Relaxed structures from a DFT study of these cases:
- (diisopropylamino)silane adsorbed on a full inhibitor layer of aniline (bound by aniline → C6H6N* + ½ H2; 2.6 per nm²) on bare Mo(110)
- the reaction SiH3(NiPr2) → SiH2(NiPr2)* + H* (SiH3(NiPr2) = (diisopropylamino)silane) at a full inhibitor layer of aniline (bound by aniline → C6H6N* + ½ H2; 2.6 per nm²) on bare Mo(110)
- the reaction [C6H5N]H* + SiH3(NiPr2) → [C6H5N]SiH3* + HNiPr2 (SiH3(NiPr2) = (diisopropylamino)silane) at a full inhibitor layer of aniline (bound by aniline → C6H6N* + ½ H2; 2.6 per nm²) on bare Mo(110)
- the reaction SiH3(NiPr2) → SiH3* + NiPr2* (SiH3(NiPr2) = (diisopropylamino)silane) at a full inhibitor layer of aniline (bound by aniline → C6H6N* + ½ H2; 2.6 per nm²) on bare Mo(110)
- (diisopropylamino)silane adsorbed on a full inhibitor layer of aniline (bound by aniline → C6H6N* + ½ H2; 2.6 per nm²), less one molecule per cell, on bare Mo(110)
- the reaction SiH3(NiPr2) → SiH2(NiPr2)* + H* (SiH3(NiPr2) = (diisopropylamino)silane) at a full inhibitor layer of aniline (bound by aniline → C6H6N* + ½ H2; 2.6 per nm²), less one molecule per cell, on bare Mo(110)

They can include metastable forms and reference structures, such as a clean host or a free molecule. Learned potentials proposed many of the starting structures, and made any amorphous part.

A slab (C24H26Mo88N4Si), relaxed in r2SCAN+rVV10 with the first 44 atoms held:
143
Lattice="12.9631 0 0 -6.1003 11.8623 0 0 0 27.5" pbc="T T F"
Mo 6.482 0 6
Mo 9.15 0.539 6
Mo 11.819 1.078 6
Mo 1.525 1.618 6
Mo 4.194 2.157 6
Mo 6.863 2.696 6
Mo 9.532 3.235 6
Mo -0.762 3.774 6
Mo 1.906 4.314 6
Mo 4.575 4.853 6
Mo 7.244 5.392 6
Mo -3.05 5.931 6
Mo -0.381 6.47 6
Mo 2.288 7.01 6
Mo 4.957 7.549 6
Mo 7.625 8.088 6
Mo -2.669 8.627 6
Mo 0 9.166 6
Mo 2.669 9.706 6
Mo 5.338 10.245 6
Mo -4.957 10.784 6
Mo -2.288 11.323 6
Mo 0 0 8.223
Mo 2.669 0.539 8.223
Mo 5.338 1.078 8.223
Mo 8.007 1.618 8.223
Mo 10.676 2.157 8.223
Mo 0.381 2.696 8.223
Mo 3.05 3.235 8.223
Mo 5.719 3.774 8.223
Mo 8.388 4.314 8.223
Mo -1.906 4.853 8.223
Mo 0.763 5.392 8.223
Mo 3.431 5.931 8.223
Mo 6.1 6.47 8.223
Mo 8.769 7.01 8.223
Mo -1.525 7.549 8.223
Mo 1.144 8.088 8.223
Mo 3.813 8.627 8.223
Mo 6.482 9.166 8.223
Mo -3.813 9.706 8.223
Mo -1.144 10.245 8.223
Mo 1.525 10.784 8.223
Mo 4.194 11.323 8.223
Mo 11.817 1.065 10.44
Mo 1.514 1.6 10.377
Mo 6.867 2.681 10.437
Mo 9.534 3.238 10.442
Mo 4.592 4.859 10.425
Mo 2.291 6.995 10.441
Mo 4.958 7.527 10.388
Mo -2.668 8.604 10.44
Mo 0.009 9.162 10.43
Mo -4.947 10.79 10.424
Mo 6.474 0.038 10.462
Mo 9.172 0.539 10.517
Mo 4.187 2.155 10.47
Mo -0.792 3.8 10.459
Mo 1.915 4.306 10.468
Mo 7.234 5.412 10.47
Mo -3.064 5.968 10.46
Mo -0.354 6.464 10.503
Mo 7.621 8.086 10.488
Mo 2.643 9.73 10.46
Mo 5.346 10.239 10.473
Mo -2.299 11.34 10.454
Mo 0.491 2.663 12.546
Mo 8.46 4.307 12.542
Mo -1.074 10.225 12.535
Mo 2.7 0.558 12.598
Mo 3.023 3.258 12.564
Mo 5.638 3.769 12.615
Mo -1.862 4.843 12.609
Mo 3.435 5.924 12.614
Mo 3.931 8.582 12.557
Mo 6.46 9.184 12.576
Mo -3.875 9.714 12.623
Mo 1.568 10.767 12.607
Mo 6.864 11.857 12.635
Mo 7.976 1.697 12.737
Mo 10.746 2.139 12.711
Mo 6.165 6.476 12.652
Mo -1.551 7.609 12.694
Mo 1.209 8.073 12.7
Mo 5.32 1.04 12.794
Mo 0.712 5.452 12.767
Mo 8.762 6.981 12.817
Mo 4.137 11.377 12.763
N 3.91 0.05 14.341
N -0.708 4.623 14.397
N 2.73 10.553 14.395
C 7.026 4.469 14.505
N 7.261 5.906 14.549
C -2.431 10.494 14.496
C -0.651 3.196 14.563
C 2.772 9.126 14.566
C 0.756 1.156 14.723
C 0.666 2.611 14.714
C 8.126 3.531 14.693
C 4.118 7.055 14.697
C 4.071 8.512 14.721
C -1.326 9.598 14.738
C 11.254 0.955 14.802
C 6.556 1.61 14.836
C 5.452 2.56 14.777
C 5.696 3.976 14.774
C 2.949 6.242 14.838
C 1.653 6.909 14.806
C -2.87 7.647 14.795
C 1.579 8.355 14.847
C -3.984 8.588 14.759
C -3.762 10.009 14.774
C 12.567 0.324 14.861
C 7.902 2.121 14.931
C 11.133 2.4 14.853
C -1.533 8.177 14.901
H 5.049 6.626 15.04
H 1.704 0.761 15.071
H 9.052 3.969 15.051
H -0.422 10.057 15.12
H 3.885 0.527 15.246
H 4.499 2.279 15.212
H 1.439 3.198 15.205
H 4.973 4.629 15.238
H 8.03 8.301 15.187
H 4.856 9.067 15.229
H 2.514 11.067 15.249
H 10.453 0.395 15.274
H 6.374 0.652 15.312
H -0.927 5.132 15.254
H 0.844 6.379 15.299
H -3.031 6.691 15.28
H -4.484 10.652 15.252
H 10.335 2.848 15.428
H 3.024 5.312 15.393
H 0.788 8.833 15.401
H 6.551 11.25 15.405
H 8.616 1.582 15.543
H -0.824 7.614 15.495
Si 7.196 6.397 16.239
H 6.585 7.743 16.41
H 8.535 6.421 16.887
H 6.362 5.44 17.008

A slab (C24H35Mo88N4Si), relaxed in r2SCAN+rVV10 with the first 44 atoms held:
152
Lattice="12.9631 0 0 -6.1003 11.8623 0 0 0 25" pbc="T T F"
Mo 6.482 0 6
Mo 9.15 0.539 6
Mo 11.819 1.078 6
Mo 1.525 1.618 6
Mo 4.194 2.157 6
Mo 6.863 2.696 6
Mo 9.532 3.235 6
Mo -0.762 3.774 6
Mo 1.906 4.314 6
Mo 4.575 4.853 6
Mo 7.244 5.392 6
Mo -3.05 5.931 6
Mo -0.381 6.47 6
Mo 2.288 7.01 6
Mo 4.957 7.549 6
Mo 7.625 8.088 6
Mo -2.669 8.627 6
Mo 0 9.166 6
Mo 2.669 9.706 6
Mo 5.338 10.245 6
Mo -4.957 10.784 6
Mo -2.288 11.323 6
Mo 0 0 8.223
Mo 2.669 0.539 8.223
Mo 5.338 1.078 8.223
Mo 8.007 1.618 8.223
Mo 10.676 2.157 8.223
Mo 0.381 2.696 8.223
Mo 3.05 3.235 8.223
Mo 5.719 3.774 8.223
Mo 8.388 4.314 8.223
Mo -1.906 4.853 8.223
Mo 0.763 5.392 8.223
Mo 3.431 5.931 8.223
Mo 6.1 6.47 8.223
Mo 8.769 7.01 8.223
Mo -1.525 7.549 8.223
Mo 1.144 8.088 8.223
Mo 3.813 8.627 8.223
Mo 6.482 9.166 8.223
Mo -3.813 9.706 8.223
Mo -1.144 10.245 8.223
Mo 1.525 10.784 8.223
Mo 4.194 11.323 8.223
Mo 11.816 1.058 10.44
Mo 1.541 1.57 10.408
Mo 6.877 2.702 10.431
Mo 9.544 3.232 10.448
Mo -0.783 3.795 10.447
Mo 4.583 4.863 10.433
Mo -3.065 5.961 10.442
Mo 2.288 7.005 10.448
Mo 4.943 7.537 10.387
Mo -2.664 8.63 10.446
Mo -4.963 10.775 10.423
Mo 6.469 0.032 10.473
Mo 9.169 0.541 10.515
Mo 4.199 2.168 10.466
Mo 1.923 4.308 10.471
Mo 7.228 5.402 10.456
Mo -0.348 6.454 10.485
Mo 7.619 8.088 10.476
Mo -0.007 9.167 10.45
Mo 2.632 9.733 10.469
Mo 5.334 10.242 10.47
Mo -2.285 11.323 10.478
Mo 0.496 2.666 12.495
Mo 2.689 0.574 12.554
Mo 3.021 3.287 12.591
Mo 5.649 3.79 12.633
Mo 8.473 4.304 12.564
Mo -1.846 4.816 12.636
Mo 3.419 5.947 12.642
Mo 6.155 6.488 12.62
Mo -1.571 7.537 12.614
Mo 3.927 8.593 12.574
Mo 6.494 9.164 12.602
Mo -3.879 9.659 12.629
Mo 1.541 10.779 12.634
Mo 5.351 1.103 12.692
Mo 8.014 1.707 12.733
Mo 10.783 2.117 12.722
Mo 8.759 6.925 12.702
Mo 1.189 8.105 12.704
Mo -1.088 10.314 12.668
Mo 6.846 11.81 12.669
Mo 0.717 5.463 12.752
Mo 4.14 11.354 12.753
N 7.408 5.847 14.317
N -0.632 4.57 14.389
H -1.253 7.659 14.373
H -3.724 9.96 14.42
N 2.712 10.595 14.405
C -0.513 3.147 14.546
C 7.11 4.432 14.497
Si -2.419 8.895 14.512
H -1.252 10.176 14.522
C 0.984 1.148 14.569
C 0.844 2.611 14.626
C 2.722 9.172 14.594
C 8.191 3.464 14.705
C 4.027 8.56 14.744
H 1.984 0.777 14.847
C 11.504 0.863 14.822
C 6.538 1.614 14.805
C 5.47 2.6 14.811
C 5.765 4.007 14.812
C 4.096 7.105 14.753
C -0.126 0.286 14.864
C 7.905 2.063 14.933
C 11.304 2.303 14.857
C 2.92 6.301 14.879
C 1.619 6.964 14.854
C 1.529 8.404 14.88
H 1.608 3.201 15.135
H 9.121 3.86 15.099
H 5.037 6.693 15.107
H 6.306 0.628 15.2
H 4.51 2.301 15.219
H -0.884 5.069 15.243
H 7.591 6.33 15.198
H 4.811 9.136 15.231
H 2.469 11.125 15.241
H 10.721 0.257 15.274
H 5.067 4.699 15.258
H 0.8 6.421 15.311
H 0.655 8.903 15.283
H 2.99 5.357 15.411
H 6.901 11.217 15.393
H 8.596 1.488 15.539
H 10.502 2.71 15.464
H 7.679 9.09 15.658
H -1.084 7.186 16.109
N -2.628 8.543 16.199
H -3.525 11.169 16.159
H 9.838 5.893 16.474
C 7.901 8.834 16.698
H 7.743 7.759 16.822
C -1.786 7.542 16.869
C -3.621 9.201 17.066
C -3.405 10.71 17.141
C -2.595 6.328 17.326
H 7.192 9.355 17.348
H -2.395 10.931 17.492
H -0.352 8.974 17.631
H -1.941 5.566 17.758
H -4.123 11.175 17.821
C -0.939 8.13 17.997
H -3.332 6.596 18.088
H -3.453 8.811 18.074
H -0.25 7.376 18.383
H -1.55 8.476 18.834

A slab (C24H35Mo88N4Si), relaxed in r2SCAN+rVV10 with the first 44 atoms held:
152
Lattice="12.9631 0 0 -6.1003 11.8623 0 0 0 25" pbc="T T F"
Mo 6.482 0 6
Mo 9.15 0.539 6
Mo 11.819 1.078 6
Mo 1.525 1.618 6
Mo 4.194 2.157 6
Mo 6.863 2.696 6
Mo 9.532 3.235 6
Mo -0.762 3.774 6
Mo 1.906 4.314 6
Mo 4.575 4.853 6
Mo 7.244 5.392 6
Mo -3.05 5.931 6
Mo -0.381 6.47 6
Mo 2.288 7.01 6
Mo 4.957 7.549 6
Mo 7.625 8.088 6
Mo -2.669 8.627 6
Mo 0 9.166 6
Mo 2.669 9.706 6
Mo 5.338 10.245 6
Mo -4.957 10.784 6
Mo -2.288 11.323 6
Mo 0 0 8.223
Mo 2.669 0.539 8.223
Mo 5.338 1.078 8.223
Mo 8.007 1.618 8.223
Mo 10.676 2.157 8.223
Mo 0.381 2.696 8.223
Mo 3.05 3.235 8.223
Mo 5.719 3.774 8.223
Mo 8.388 4.314 8.223
Mo -1.906 4.853 8.223
Mo 0.763 5.392 8.223
Mo 3.431 5.931 8.223
Mo 6.1 6.47 8.223
Mo 8.769 7.01 8.223
Mo -1.525 7.549 8.223
Mo 1.144 8.088 8.223
Mo 3.813 8.627 8.223
Mo 6.482 9.166 8.223
Mo -3.813 9.706 8.223
Mo -1.144 10.245 8.223
Mo 1.525 10.784 8.223
Mo 4.194 11.323 8.223
Mo 11.817 1.058 10.441
Mo 1.54 1.571 10.41
Mo 6.879 2.704 10.429
Mo 9.545 3.235 10.449
Mo 4.583 4.863 10.432
Mo -3.065 5.961 10.443
Mo 4.942 7.537 10.386
Mo -2.663 8.624 10.448
Mo -0.005 9.164 10.446
Mo -4.965 10.772 10.42
Mo 6.472 0.036 10.463
Mo 9.171 0.543 10.514
Mo 4.198 2.169 10.464
Mo -0.782 3.796 10.451
Mo 1.92 4.307 10.472
Mo 7.228 5.403 10.459
Mo -0.353 6.455 10.493
Mo 2.286 7.002 10.451
Mo 7.619 8.087 10.479
Mo 2.633 9.733 10.469
Mo 5.333 10.241 10.468
Mo -2.291 11.325 10.47
Mo 0.499 2.661 12.502
Mo 2.695 0.567 12.553
Mo 3.02 3.283 12.589
Mo 5.646 3.786 12.63
Mo 8.474 4.308 12.564
Mo -1.847 4.822 12.641
Mo 3.416 5.945 12.638
Mo 6.153 6.488 12.623
Mo -1.584 7.543 12.642
Mo 3.924 8.589 12.575
Mo 6.491 9.162 12.607
Mo -3.886 9.673 12.637
Mo -1.069 10.318 12.63
Mo 1.552 10.784 12.632
Mo 5.353 1.108 12.684
Mo 8.014 1.706 12.731
Mo 10.785 2.118 12.723
Mo 8.752 6.934 12.713
Mo 1.18 8.102 12.701
Mo 6.846 11.809 12.666
Mo 0.715 5.466 12.763
Mo 4.141 11.354 12.754
N 7.389 5.836 14.32
H -3.718 10.167 14.347
N -0.635 4.56 14.392
H -1.333 7.663 14.424
N 2.707 10.594 14.408
C 7.096 4.42 14.489
Si -2.34 9.054 14.508
H -1.121 10.254 14.465
C 0.973 1.132 14.604
C 0.834 2.593 14.642
C -0.519 3.136 14.551
C 2.705 9.171 14.594
C 8.182 3.456 14.699
C 4.005 8.547 14.746
C 11.488 0.854 14.818
C 6.536 1.601 14.799
C 5.464 2.582 14.806
C 5.754 3.991 14.809
C 4.061 7.092 14.757
C 12.819 0.273 14.87
H 1.965 0.751 14.889
C 7.901 2.055 14.929
C 11.293 2.295 14.857
C 2.876 6.298 14.877
C 1.58 6.973 14.859
C 1.506 8.413 14.878
H 1.598 3.189 15.144
H 9.108 3.858 15.099
H 4.994 6.671 15.118
H 6.31 0.613 15.193
H 4.505 2.28 15.215
H -0.877 5.063 15.245
H 7.549 6.305 15.212
H 4.789 9.117 15.238
H 2.455 11.122 15.243
H 10.701 0.249 15.264
H 5.054 4.681 15.258
H 0.752 6.449 15.321
H 0.632 8.914 15.275
H 2.938 5.351 15.404
H 6.875 11.187 15.37
H 8.592 1.483 15.539
H 10.491 2.705 15.461
H -2.927 6.373 15.691
H 8.033 8.19 15.686
N -2.406 9.066 16.246
H -1.569 10.95 16.232
C -2.75 6.656 16.735
C 8.25 8.241 16.759
H -1.681 6.558 16.939
H -3.94 11.268 16.886
C -3.205 8.091 17.003
C -2.005 10.279 16.98
H 7.883 9.206 17.11
H 7.69 7.457 17.279
H 9.668 5.958 17.375
H -0.056 9.499 17.519
C -3.168 11.037 17.622
H 3.293 0.115 18.047
C -0.913 9.972 18.003
H -3.019 8.289 18.064
H -3.625 10.467 18.435
H -0.575 10.89 18.492
H -1.274 9.299 18.784

A slab (C24H35Mo88N4Si), relaxed in r2SCAN+rVV10 with the first 44 atoms held:
152
Lattice="12.9631 0 0 -6.1003 11.8623 0 0 0 25" pbc="T T F"
Mo 6.482 0 6
Mo 9.15 0.539 6
Mo 11.819 1.078 6
Mo 1.525 1.618 6
Mo 4.194 2.157 6
Mo 6.863 2.696 6
Mo 9.532 3.235 6
Mo -0.762 3.774 6
Mo 1.906 4.314 6
Mo 4.575 4.853 6
Mo 7.244 5.392 6
Mo -3.05 5.931 6
Mo -0.381 6.47 6
Mo 2.288 7.01 6
Mo 4.957 7.549 6
Mo 7.625 8.088 6
Mo -2.669 8.627 6
Mo 0 9.166 6
Mo 2.669 9.706 6
Mo 5.338 10.245 6
Mo -4.957 10.784 6
Mo -2.288 11.323 6
Mo 0 0 8.223
Mo 2.669 0.539 8.223
Mo 5.338 1.078 8.223
Mo 8.007 1.618 8.223
Mo 10.676 2.157 8.223
Mo 0.381 2.696 8.223
Mo 3.05 3.235 8.223
Mo 5.719 3.774 8.223
Mo 8.388 4.314 8.223
Mo -1.906 4.853 8.223
Mo 0.763 5.392 8.223
Mo 3.431 5.931 8.223
Mo 6.1 6.47 8.223
Mo 8.769 7.01 8.223
Mo -1.525 7.549 8.223
Mo 1.144 8.088 8.223
Mo 3.813 8.627 8.223
Mo 6.482 9.166 8.223
Mo -3.813 9.706 8.223
Mo -1.144 10.245 8.223
Mo 1.525 10.784 8.223
Mo 4.194 11.323 8.223
Mo 11.817 1.056 10.442
Mo 1.539 1.577 10.405
Mo 6.876 2.697 10.422
Mo 9.549 3.226 10.434
Mo -0.78 3.788 10.441
Mo 4.586 4.865 10.43
Mo 9.892 5.953 10.449
Mo 4.943 7.536 10.384
Mo -0.004 9.178 10.448
Mo -4.958 10.779 10.415
Mo 6.466 0.036 10.475
Mo 9.168 0.534 10.512
Mo 4.203 2.172 10.469
Mo 1.925 4.309 10.467
Mo 7.226 5.408 10.457
Mo -0.347 6.455 10.487
Mo 2.283 7.005 10.451
Mo 7.619 8.085 10.474
Mo -2.657 8.61 10.457
Mo 2.631 9.727 10.47
Mo 5.332 10.24 10.472
Mo -2.283 11.325 10.475
Mo 0.498 2.674 12.497
Mo 8.457 4.267 12.538
Mo 2.675 0.555 12.57
Mo 3.029 3.288 12.575
Mo 5.659 3.791 12.638
Mo -1.831 4.802 12.628
Mo 3.417 5.957 12.635
Mo 6.159 6.485 12.624
Mo -1.58 7.593 12.629
Mo 3.921 8.583 12.583
Mo 6.48 9.158 12.586
Mo -3.908 9.686 12.616
Mo 1.53 10.785 12.628
Mo 5.355 1.101 12.702
Mo 8.013 1.699 12.717
Mo 10.774 2.105 12.713
Mo 1.15 8.106 12.705
Mo -1.145 10.271 12.682
Mo 6.859 11.825 12.654
Mo 0.73 5.472 12.766
Mo 8.747 6.93 12.763
Mo 4.136 11.349 12.753
H -2.54 6.317 13.68
H -1.828 11.837 13.781
N -0.602 4.563 14.388
N 7.359 5.942 14.366
H -3.966 9.793 14.449
N 2.701 10.612 14.404
C 7.11 4.516 14.525
Si -2.587 8.848 14.503
C 0.953 1.119 14.624
C -0.502 3.143 14.564
C 2.699 9.191 14.601
C 0.834 2.58 14.651
C 8.211 3.585 14.726
C 4.043 7.108 14.748
C 11.46 0.882 14.817
C 6.622 1.674 14.838
C 11.293 2.324 14.849
C 5.521 2.622 14.806
C 5.772 4.041 14.81
C 3.993 8.564 14.753
C 12.781 0.28 14.866
H 1.932 0.728 14.924
C 7.968 2.17 14.934
C 2.855 6.316 14.875
C 1.564 6.997 14.862
C 1.496 8.439 14.877
H 1.618 3.173 15.122
H 9.139 4.007 15.098
H 4.974 6.682 15.108
H 4.569 2.296 15.21
H -0.879 5.068 15.228
H 4.784 9.129 15.239
H 2.462 11.149 15.237
H 10.664 0.29 15.265
H 6.426 0.694 15.258
H 5.048 4.706 15.26
H 7.356 6.446 15.252
H 0.746 6.469 15.338
H 0.623 8.95 15.265
H 10.486 2.757 15.429
H 2.918 5.375 15.413
H 6.815 11.194 15.373
H 8.686 1.603 15.518
H -1.028 7.345 15.856
H 7.614 8.87 15.897
N -2.621 8.574 16.208
H -3.817 11.057 16.262
H -2.944 5.888 16.352
C -1.66 7.591 16.721
C 7.944 8.601 16.905
H 7.906 7.513 17.001
C -2.343 6.298 17.168
C -3.598 9.107 17.168
C -3.542 10.63 17.227
H -1.604 5.552 17.475
H -0.282 9.085 17.471
H -2.532 10.965 17.468
H 7.24 9.029 17.624
C -0.75 8.158 17.808
H -3.001 6.471 18.024
H 0.041 7.444 18.05
H -4.234 11.02 17.978
H -3.303 8.734 18.154
H -1.299 8.366 18.729
